Relaxed structures from a DFT study of Ni on Co's site at the basal ⟨a⟩ edge dislocation in Co (P63/mmc)

They can include metastable forms and reference structures, such as a clean host or a free molecule. Learned potentials proposed many of the starting structures, and made any amorphous part.

The defect in the dipole's cell (Co743Ni, net moment 1234.1 μB), relaxed in RPBE with the first 504 atoms held:
744
Lattice="39.1538 0 0 0.0682 24.4975 2.1788 0 0 8.7151" pbc="T T T"
Co 9.427 5.296 0.511
Co 12.111 5.293 0.528
Co 4.012 5.225 0.642
Co 6.728 5.303 0.561
Co 14.832 5.261 0.603
Co 38.115 0.956 0.746
Co 1.569 1.085 0.725
Co 4.181 1.202 0.7
Co 14.694 1.227 0.691
Co 6.795 1.272 0.68
Co 9.428 1.291 0.673
Co 12.07 1.279 0.676
Co 25.227 4.828 0.71
Co 27.77 4.785 0.712
Co 30.311 4.782 0.713
Co 32.853 4.818 0.712
Co 22.678 4.904 0.705
Co 35.397 4.888 0.71
Co 20.113 5.01 0.694
Co 37.952 4.985 0.704
Co 1.378 5.101 0.686
Co 17.511 5.135 0.667
Co 35.516 0.841 0.763
Co 5.88 9.446 0.857
Co 10.704 9.447 0.927
Co 8.297 9.457 0.914
Co 13.114 9.45 0.887
Co 8.098 3.301 1.234
Co 10.758 3.294 1.22
Co 2.815 3.167 1.345
Co 16.056 3.208 1.316
Co 5.452 3.277 1.287
Co 13.414 3.287 1.257
Co 31.605 2.765 1.446
Co 34.178 2.823 1.438
Co 36.756 2.914 1.421
Co 0.197 3.033 1.391
Co 18.688 3.068 1.37
Co 26.546 6.84 1.409
Co 29.05 6.818 1.407
Co 31.555 6.834 1.409
Co 24.046 6.899 1.417
Co 34.058 6.886 1.416
Co 21.556 6.989 1.432
Co 36.555 6.968 1.428
Co 39.034 7.077 1.449
Co 31.516 10.929 1.363
Co 33.972 10.98 1.388
Co 36.426 11.074 1.426
Co 36.335 15.195 1.408
Co 19.091 7.109 1.463
Co 2.326 7.209 1.496
Co 16.668 7.256 1.538
Co 38.873 11.199 1.466
Co 2.159 11.333 1.507
Co 16.831 11.371 1.524
Co 38.774 15.333 1.453
Co 2.073 15.455 1.482
Co 4.541 15.55 1.504
Co 7.018 15.61 1.521
Co 9.498 15.634 1.53
Co 11.977 15.621 1.527
Co 14.454 15.571 1.511
Co 4.726 7.351 1.606
Co 4.603 11.448 1.552
Co 7.053 11.51 1.598
Co 9.497 11.519 1.625
Co 11.937 11.513 1.614
Co 14.385 11.471 1.573
Co 7.105 7.394 1.748
Co 14.284 7.38 1.679
Co 9.499 7.357 1.81
Co 11.901 7.366 1.789
Co 8.084 5.301 2.708
Co 10.768 5.293 2.689
Co 13.466 5.29 2.739
Co 2.685 5.163 2.847
Co 16.184 5.202 2.819
Co 5.364 5.279 2.782
Co 24.104 8.946 2.848
Co 26.58 8.887 2.831
Co 29.059 8.865 2.824
Co 31.539 8.88 2.83
Co 34.017 8.931 2.846
Co 33.962 13.03 2.791
Co 36.408 13.135 2.837
Co 36.248 17.255 2.838
Co 36.815 0.895 2.934
Co 0.264 1.021 2.915
Co 2.875 1.147 2.892
Co 5.487 1.244 2.867
Co 16.001 1.18 2.883
Co 8.109 1.286 2.854
Co 10.75 1.288 2.852
Co 13.384 1.26 2.861
Co 26.499 4.802 2.89
Co 29.041 4.779 2.891
Co 31.582 4.795 2.891
Co 34.124 4.849 2.89
Co 23.953 4.862 2.887
Co 36.673 4.933 2.886
Co 0.084 5.042 2.875
Co 21.398 4.954 2.88
Co 18.818 5.07 2.862
Co 21.639 9.041 2.872
Co 36.488 9.019 2.867
Co 38.945 9.135 2.894
Co 19.189 9.169 2.905
Co 2.234 9.27 2.934
Co 38.848 13.268 2.879
Co 2.138 13.397 2.919
Co 38.682 17.392 2.898
Co 2 17.507 2.923
Co 4.494 17.596 2.936
Co 14.507 17.618 2.94
Co 6.996 17.656 2.944
Co 9.501 17.681 2.947
Co 12.005 17.668 2.946
Co 1.774 21.559 2.94
Co 4.356 21.657 2.92
Co 6.929 21.723 2.91
Co 12.077 21.736 2.91
Co 14.652 21.68 2.919
Co 9.502 21.751 2.907
Co 34.22 0.796 2.95
Co 16.754 9.315 2.956
Co 4.665 9.403 2.997
Co 14.325 9.43 3.032
Co 4.591 13.5 2.958
Co 14.402 13.522 2.971
Co 7.047 13.562 2.987
Co 9.499 13.581 2.998
Co 11.949 13.57 2.994
Co 35.703 21.3 3.024
Co 38.328 21.434 2.974
Co 9.501 9.449 3.107
Co 7.091 9.462 3.068
Co 11.908 9.45 3.091
Co 6.774 3.299 3.437
Co 9.428 3.297 3.399
Co 12.088 3.293 3.412
Co 1.503 3.099 3.549
Co 17.375 3.14 3.523
Co 4.133 3.23 3.496
Co 14.736 3.26 3.465
Co 32.892 2.789 3.622
Co 35.466 2.864 3.609
Co 38.051 2.971 3.586
Co 27.798 6.824 3.586
Co 30.302 6.821 3.586
Co 22.799 6.94 3.602
Co 25.295 6.865 3.591
Co 32.807 6.855 3.591
Co 35.308 6.923 3.6
Co 20.319 7.046 3.622
Co 37.798 7.02 3.615
Co 1.109 7.141 3.646
Co 32.744 10.949 3.552
Co 35.2 11.022 3.585
Co 37.65 11.134 3.625
Co 35.12 15.127 3.555
Co 37.553 15.265 3.612
Co 0.845 15.397 3.647
Co 3.142 19.59 3.646
Co 5.689 19.667 3.643
Co 8.231 19.712 3.642
Co 10.772 19.718 3.642
Co 13.314 19.685 3.644
Co 36.955 23.383 3.635
Co 0.411 23.512 3.613
Co 3.012 23.633 3.595
Co 5.606 23.722 3.579
Co 13.402 23.739 3.573
Co 15.998 23.662 3.589
Co 8.2 23.768 3.565
Co 10.802 23.773 3.561
Co 17.873 7.18 3.671
Co 3.531 7.281 3.721
Co 0.939 11.266 3.665
Co 18.051 11.304 3.68
Co 3.38 11.396 3.708
Co 15.61 11.429 3.727
Co 3.305 15.506 3.672
Co 15.69 15.533 3.68
Co 5.779 15.585 3.692
Co 8.258 15.627 3.706
Co 10.738 15.632 3.709
Co 13.216 15.601 3.699
Co 37.147 19.369 3.677
Co 0.583 19.487 3.654
Co 34.343 23.275 3.661
Co 15.473 7.331 3.782
Co 5.828 11.487 3.755
Co 8.277 11.519 3.794
Co 10.717 11.517 3.803
Co 13.16 11.499 3.775
Co 5.916 7.396 3.861
Co 13.095 7.382 3.925
Co 8.299 7.373 3.97
Co 10.701 7.354 3.988
Co 6.728 5.302 4.919
Co 9.427 5.296 4.868
Co 12.111 5.294 4.886
Co 14.694 1.227 5.049
Co 6.795 1.272 5.037
Co 9.428 1.291 5.031
Co 12.07 1.279 5.034
Co 1.378 5.101 5.043
Co 17.511 5.135 5.024
Co 4.011 5.226 4.999
Co 14.831 5.261 4.96
Co 25.342 8.911 5.017
Co 27.82 8.871 5.004
Co 30.299 8.868 5.004
Co 32.779 8.901 5.016
Co 22.87 8.989 5.038
Co 35.254 8.971 5.035
Co 35.186 13.076 4.993
Co 37.628 13.2 5.037
Co 35.048 17.182 4.961
Co 35.516 0.841 5.121
Co 38.115 0.956 5.104
Co 1.569 1.085 5.083
Co 4.181 1.202 5.058
Co 25.227 4.828 5.067
Co 27.77 4.785 5.07
Co 30.311 4.782 5.07
Co 32.853 4.818 5.07
Co 22.678 4.904 5.063
Co 35.397 4.888 5.068
Co 20.113 5.01 5.052
Co 37.952 4.985 5.061
Co 20.412 9.102 5.065
Co 37.719 9.074 5.058
Co 1.014 9.201 5.09
Co 17.97 9.241 5.106
Co 3.45 9.34 5.14
Co 0.915 13.334 5.078
Co 3.363 13.453 5.117
Co 15.628 13.481 5.131
Co 37.459 17.326 5.054
Co 0.76 17.452 5.092
Co 3.245 17.555 5.109
Co 5.744 17.63 5.119
Co 13.257 17.647 5.123
Co 8.248 17.673 5.125
Co 10.753 17.679 5.126
Co 0.477 21.499 5.134
Co 3.067 21.612 5.108
Co 5.642 21.695 5.093
Co 8.215 21.742 5.087
Co 10.789 21.749 5.087
Co 13.364 21.713 5.092
Co 5.88 9.446 5.214
Co 15.539 9.382 5.171
Co 13.114 9.45 5.245
Co 5.819 13.536 5.153
Co 8.274 13.576 5.174
Co 10.724 13.579 5.176
Co 13.175 13.552 5.164
Co 37.018 21.367 5.176
Co 10.704 9.447 5.285
Co 8.297 9.457 5.272
Co 5.452 3.278 5.645
Co 8.099 3.301 5.591
Co 10.759 3.294 5.577
Co 13.414 3.287 5.615
Co 0.197 3.033 5.748
Co 18.688 3.068 5.727
Co 2.815 3.167 5.703
Co 16.056 3.208 5.674
Co 31.516 10.929 5.72
Co 33.972 10.98 5.746
Co 6.902 23.75 5.75
Co 9.5 23.775 5.739
Co 12.103 23.761 5.744
Co 31.605 2.765 5.803
Co 34.178 2.823 5.795
Co 36.756 2.914 5.778
Co 26.546 6.84 5.767
Co 29.05 6.818 5.765
Co 31.555 6.834 5.767
Co 24.046 6.899 5.774
Co 34.058 6.886 5.774
Co 21.556 6.989 5.789
Co 36.555 6.968 5.786
Co 19.091 7.109 5.82
Co 39.034 7.077 5.806
Co 36.426 11.074 5.784
Co 38.873 11.199 5.823
Co 36.335 15.195 5.766
Co 38.774 15.333 5.81
Co 2.073 15.455 5.839
Co 38.447 19.429 5.842
Co 1.865 19.542 5.828
Co 4.416 19.633 5.823
Co 6.96 19.694 5.821
Co 9.501 19.72 5.82
Co 12.043 19.706 5.822
Co 14.587 19.655 5.824
Co 35.649 23.324 5.827
Co 38.261 23.447 5.803
Co 1.712 23.575 5.783
Co 4.309 23.683 5.766
Co 14.7 23.706 5.76
Co 2.326 7.209 5.854
Co 16.668 7.256 5.895
Co 2.159 11.333 5.865
Co 4.603 11.448 5.91
Co 16.831 11.371 5.882
Co 14.385 11.471 5.93
Co 4.541 15.55 5.861
Co 7.018 15.61 5.879
Co 9.498 15.634 5.888
Co 11.977 15.621 5.884
Co 14.454 15.571 5.869
Co 35.831 19.305 5.878
Co 4.726 7.352 5.964
Co 14.284 7.38 6.036
Co 7.053 11.51 5.956
Co 9.497 11.519 5.982
Co 11.937 11.513 5.972
Co 7.105 7.393 6.106
Co 11.901 7.366 6.147
Co 9.498 7.357 6.167
Co 10.768 5.293 7.047
Co 5.364 5.28 7.14
Co 8.084 5.301 7.065
Co 13.467 5.29 7.097
Co 33.962 13.03 7.148
Co 2.875 1.147 7.249
Co 5.487 1.244 7.225
Co 16.001 1.18 7.24
Co 8.109 1.286 7.211
Co 10.75 1.288 7.21
Co 13.385 1.26 7.218
Co 26.499 4.802 7.247
Co 29.041 4.779 7.249
Co 31.582 4.795 7.249
Co 34.124 4.849 7.248
Co 23.953 4.862 7.244
Co 36.673 4.933 7.244
Co 0.084 5.042 7.233
Co 21.398 4.954 7.237
Co 18.818 5.07 7.22
Co 2.685 5.163 7.205
Co 16.184 5.202 7.176
Co 24.104 8.946 7.205
Co 26.58 8.887 7.188
Co 29.059 8.865 7.181
Co 31.539 8.88 7.188
Co 34.017 8.931 7.204
Co 21.639 9.041 7.229
Co 36.488 9.019 7.225
Co 36.408 13.135 7.194
Co 38.848 13.268 7.237
Co 36.248 17.255 7.195
Co 34.22 0.796 7.308
Co 36.815 0.895 7.292
Co 0.264 1.021 7.273
Co 38.945 9.135 7.252
Co 19.189 9.169 7.262
Co 2.234 9.27 7.291
Co 16.754 9.314 7.314
Co 2.138 13.397 7.276
Co 4.591 13.5 7.315
Co 14.402 13.522 7.328
Co 7.047 13.562 7.345
Co 38.682 17.392 7.256
Co 2 17.507 7.28
Co 4.494 17.596 7.293
Co 14.507 17.618 7.297
Co 6.996 17.656 7.302
Co 9.501 17.681 7.305
Co 12.005 17.668 7.304
Co 38.328 21.434 7.332
Co 1.774 21.558 7.298
Co 4.356 21.658 7.278
Co 6.929 21.723 7.268
Co 12.077 21.736 7.267
Co 14.652 21.68 7.276
Co 9.502 21.751 7.265
Co 4.665 9.403 7.354
Co 14.325 9.43 7.389
Co 7.091 9.461 7.426
Co 11.908 9.45 7.449
Co 9.499 13.581 7.356
Co 11.949 13.57 7.351
Co 35.703 21.3 7.382
Co 9.501 9.449 7.464
Co 6.773 3.299 7.794
Co 9.428 3.296 7.756
Co 12.088 3.293 7.769
Co 14.736 3.26 7.823
Co 38.051 2.971 7.944
Co 1.503 3.099 7.906
Co 17.375 3.14 7.881
Co 4.133 3.23 7.853
Co 27.798 6.824 7.944
Co 30.302 6.821 7.944
Co 25.295 6.865 7.948
Co 32.807 6.855 7.948
Co 32.744 10.949 7.909
Co 35.2 11.022 7.943
Co 35.12 15.127 7.912
Co 5.605 23.722 7.937
Co 13.402 23.739 7.93
Co 15.998 23.662 7.947
Co 8.2 23.768 7.922
Co 10.802 23.773 7.919
Co 32.892 2.789 7.979
Co 35.466 2.864 7.967
Co 22.799 6.94 7.959
Co 35.308 6.923 7.958
Co 20.319 7.046 7.98
Co 37.798 7.02 7.973
Co 1.109 7.141 8.003
Co 17.873 7.18 8.028
Co 37.65 11.134 7.982
Co 0.939 11.266 8.022
Co 18.051 11.304 8.037
Co 37.553 15.265 7.969
Co 0.845 15.397 8.005
Co 3.305 15.506 8.03
Co 15.69 15.532 8.037
Co 5.779 15.585 8.049
Co 37.147 19.368 8.035
Co 0.583 19.487 8.012
Co 3.142 19.59 8.003
Co 5.689 19.667 8
Co 8.231 19.712 7.999
Co 10.772 19.718 8
Co 13.314 19.685 8.001
Co 34.343 23.275 8.018
Co 36.955 23.383 7.993
Co 0.411 23.512 7.971
Co 3.012 23.633 7.953
Co 3.531 7.281 8.078
Co 15.473 7.33 8.139
Co 3.38 11.396 8.066
Co 15.61 11.429 8.085
Co 5.828 11.487 8.112
Co 13.16 11.5 8.132
Co 8.258 15.627 8.063
Co 10.738 15.632 8.067
Co 13.216 15.601 8.056
Co 5.916 7.397 8.218
Co 8.276 11.519 8.152
Co 10.717 11.517 8.16
Co 8.298 7.372 8.327
Co 10.701 7.354 8.346
Co 13.095 7.382 8.282
Co 35.186 13.076 9.35
Co 35.048 17.182 9.318
Co 25.342 8.911 9.374
Co 27.82 8.871 9.362
Co 30.299 8.868 9.361
Co 32.779 8.901 9.373
Co 22.87 8.989 9.395
Co 35.254 8.971 9.392
Co 20.412 9.102 9.423
Co 37.719 9.074 9.416
Co 1.014 9.201 9.448
Co 37.628 13.2 9.395
Co 0.915 13.334 9.435
Co 37.459 17.326 9.411
Co 0.76 17.452 9.449
Co 5.642 21.695 9.45
Co 8.215 21.742 9.444
Co 10.789 21.749 9.444
Co 13.364 21.713 9.449
Co 17.97 9.241 9.464
Co 3.45 9.34 9.498
Co 15.539 9.382 9.529
Co 3.363 13.453 9.475
Co 5.819 13.536 9.511
Co 15.628 13.481 9.489
Co 8.274 13.576 9.531
Co 10.724 13.579 9.534
Co 13.175 13.551 9.521
Co 3.245 17.555 9.466
Co 5.744 17.63 9.477
Co 13.257 17.647 9.48
Co 8.248 17.673 9.482
Co 10.753 17.679 9.484
Co 37.018 21.367 9.533
Co 0.477 21.499 9.492
Co 3.066 21.612 9.465
Co 1.712 23.575 10.14
Co 4.309 23.683 10.124
Co 6.902 23.75 10.108
Co 14.7 23.706 10.117
Co 9.5 23.776 10.097
Co 12.103 23.761 10.102
Co 35.831 19.305 10.236
Co 38.447 19.429 10.2
Co 1.865 19.542 10.185
Co 4.416 19.632 10.18
Co 6.96 19.694 10.178
Co 9.501 19.72 10.178
Co 12.043 19.706 10.179
Co 14.587 19.655 10.181
Co 35.649 23.324 10.184
Co 38.261 23.447 10.16
Co 19.924 0.987 0.742
Co 17.309 1.121 0.718
Co 27.723 0.731 0.791
Co 30.327 0.726 0.792
Co 25.126 0.777 0.778
Co 32.924 0.762 0.78
Co 22.53 0.863 0.76
Co 24.245 15.081 1.343
Co 29.031 2.748 1.447
Co 23.88 2.838 1.432
Co 26.457 2.773 1.443
Co 21.295 2.939 1.408
Co 26.615 10.937 1.365
Co 29.065 10.918 1.356
Co 24.162 10.996 1.393
Co 21.711 11.099 1.434
Co 21.817 15.223 1.413
Co 19.27 11.234 1.478
Co 19.378 15.364 1.459
Co 16.924 15.484 1.488
Co 29.079 17.145 2.543
Co 26.679 17.124 2.589
Co 31.477 17.117 2.581
Co 26.628 12.99 2.75
Co 29.07 12.981 2.729
Co 31.512 12.983 2.747
Co 24.298 17.127 2.715
Co 33.857 17.119 2.709
Co 24.18 13.046 2.795
Co 21.736 13.16 2.841
Co 21.909 17.281 2.842
Co 23.828 0.813 2.947
Co 21.228 0.922 2.93
Co 18.617 1.055 2.909
Co 19.298 13.301 2.887
Co 16.854 13.429 2.931
Co 19.474 17.422 2.902
Co 17.001 17.534 2.927
Co 17.234 21.588 2.938
Co 26.424 0.747 2.964
Co 29.025 0.724 2.973
Co 31.626 0.739 2.966
Co 22.459 21.325 3.023
Co 19.834 21.465 2.972
Co 25.1 21.224 3.081
Co 27.757 21.207 3.128
Co 30.413 21.201 3.13
Co 33.064 21.208 3.083
Co 30.278 15.047 3.432
Co 27.871 15.05 3.434
Co 27.841 10.924 3.538
Co 30.29 10.92 3.536
Co 32.691 15.042 3.48
Co 25.458 15.057 3.486
Co 25.169 2.8 3.617
Co 27.744 2.755 3.625
Co 30.319 2.752 3.626
Co 22.59 2.884 3.601
Co 19.995 3.001 3.57
Co 22.935 11.042 3.591
Co 25.389 10.961 3.555
Co 20.49 11.164 3.634
Co 23.03 15.149 3.561
Co 20.598 15.294 3.617
Co 15.861 19.616 3.647
Co 21.214 23.412 3.629
Co 18.601 23.545 3.607
Co 18.153 15.428 3.654
Co 34.491 19.244 3.732
Co 23.678 19.26 3.736
Co 21.01 19.396 3.675
Co 18.421 19.517 3.655
Co 26.447 23.224 3.675
Co 29.087 23.211 3.682
Co 31.725 23.219 3.677
Co 23.831 23.289 3.656
Co 26.393 19.212 3.812
Co 29.079 19.205 3.845
Co 31.767 19.196 3.812
Co 27.877 17.137 4.734
Co 30.28 17.136 4.73
Co 25.489 17.117 4.819
Co 32.668 17.101 4.814
Co 25.404 13.011 4.95
Co 27.85 12.983 4.914
Co 30.29 12.979 4.912
Co 32.736 12.999 4.946
Co 22.957 13.097 4.998
Co 20.517 13.23 5.043
Co 23.109 17.204 4.968
Co 27.724 0.73 5.149
Co 25.126 0.775 5.135
Co 32.923 0.762 5.137
Co 22.529 0.862 5.118
Co 19.924 0.987 5.099
Co 17.309 1.121 5.075
Co 18.077 13.368 5.088
Co 20.698 17.355 5.058
Co 18.241 17.482 5.095
Co 15.756 17.58 5.113
Co 18.531 21.53 5.131
Co 15.941 21.638 5.105
Co 30.326 0.725 5.15
Co 34.384 21.242 5.232
Co 23.778 21.264 5.229
Co 21.143 21.395 5.172
Co 26.425 21.208 5.287
Co 29.082 21.203 5.314
Co 31.741 21.197 5.289
Co 26.667 15.047 5.633
Co 31.482 15.039 5.63
Co 29.075 15.052 5.605
Co 26.615 10.937 5.722
Co 29.065 10.918 5.714
Co 24.162 10.996 5.75
Co 24.245 15.093 5.702
Co 33.904 15.072 5.695
Co 29.031 2.748 5.805
Co 23.881 2.838 5.789
Co 26.456 2.773 5.8
Co 21.295 2.938 5.766
Co 21.711 11.099 5.791
Co 19.27 11.234 5.836
Co 21.816 15.221 5.771
Co 19.377 15.364 5.816
Co 16.923 15.484 5.846
Co 19.71 19.459 5.841
Co 17.139 19.57 5.829
Co 33.036 23.24 5.85
Co 22.521 23.348 5.821
Co 25.136 23.255 5.848
Co 19.906 23.478 5.796
Co 17.298 23.608 5.776
Co 22.323 19.33 5.875
Co 27.765 23.214 5.859
Co 30.408 23.209 5.859
Co 25.023 19.221 5.951
Co 27.734 19.204 6.015
Co 30.417 19.201 6.016
Co 33.129 19.204 5.953
Co 26.681 17.123 6.942
Co 29.079 17.146 6.9
Co 31.477 17.116 6.939
Co 26.629 12.99 7.107
Co 29.07 12.981 7.087
Co 31.512 12.983 7.104
Co 24.304 17.143 7.077
Co 33.857 17.12 7.067
Co 24.179 13.047 7.152
Co 21.736 13.161 7.199
Co 19.298 13.3 7.245
Co 21.91 17.281 7.201
Co 26.424 0.749 7.321
Co 29.025 0.723 7.331
Co 31.626 0.738 7.323
Co 23.827 0.814 7.305
Co 21.228 0.921 7.288
Co 18.617 1.054 7.267
Co 16.854 13.429 7.289
Co 19.475 17.422 7.259
Co 17.001 17.534 7.284
Co 19.833 21.465 7.329
Co 17.233 21.588 7.295
Co 25.101 21.224 7.434
Co 33.064 21.208 7.441
Co 22.457 21.326 7.377
Co 27.752 21.203 7.484
Co 30.413 21.199 7.487
Co 30.278 15.047 7.789
Co 32.691 15.042 7.838
Co 25.459 15.055 7.842
Co 27.872 15.05 7.792
Co 19.995 3 7.927
Co 27.841 10.924 7.895
Co 30.29 10.92 7.894
Co 22.936 11.042 7.948
Co 25.388 10.96 7.912
Co 23.032 15.151 7.918
Co 25.169 2.801 7.975
Co 27.744 2.756 7.982
Co 30.319 2.751 7.983
Co 22.589 2.884 7.958
Co 20.49 11.164 7.992
Co 20.599 15.295 7.975
Co 18.153 15.428 8.011
Co 21.007 19.396 8.034
Co 18.42 19.517 8.013
Co 15.861 19.616 8.004
Co 26.448 23.224 8.035
Co 29.087 23.207 8.039
Co 31.725 23.218 8.035
Co 23.828 23.291 8.015
Co 21.212 23.411 7.987
Co 18.6 23.545 7.964
Co 34.491 19.244 8.089
Co 23.645 19.272 8.083
Co 26.381 19.201 8.17
Co 29.077 19.203 8.205
Co 31.767 19.196 8.169
Co 27.877 17.139 9.091
Co 30.28 17.136 9.088
Co 25.495 17.097 9.183
Co 32.668 17.1 9.172
Co 25.405 13.01 9.306
Co 27.851 12.982 9.271
Co 30.29 12.979 9.27
Co 32.736 12.999 9.303
Co 23.116 17.208 9.325
Co 22.956 13.095 9.354
Co 20.517 13.231 9.401
Co 18.077 13.368 9.446
Co 20.699 17.354 9.415
Co 18.242 17.482 9.453
Co 15.756 17.58 9.47
Co 21.144 21.394 9.531
Co 18.53 21.53 9.489
Co 15.941 21.638 9.463
Co 26.423 21.21 9.639
Co 31.741 21.198 9.647
Co 34.384 21.242 9.589
Co 23.781 21.264 9.585
Co 29.083 21.203 9.672
Co 26.668 15.045 9.992
Co 31.483 15.039 9.988
Co 29.075 15.051 9.962
Co 33.904 15.071 10.053
Co 17.298 23.608 10.134
Co 22.328 19.331 10.23
Co 19.708 19.459 10.2
Co 17.138 19.57 10.187
Co 27.764 23.211 10.216
Co 30.408 23.209 10.217
Co 33.036 23.24 10.207
Co 22.522 23.343 10.18
Co 25.137 23.262 10.203
Co 19.906 23.477 10.154
Ni 25.016 19.216 10.306
Co 33.129 19.204 10.31
Co 27.731 19.208 10.371
Co 30.42 19.201 10.373
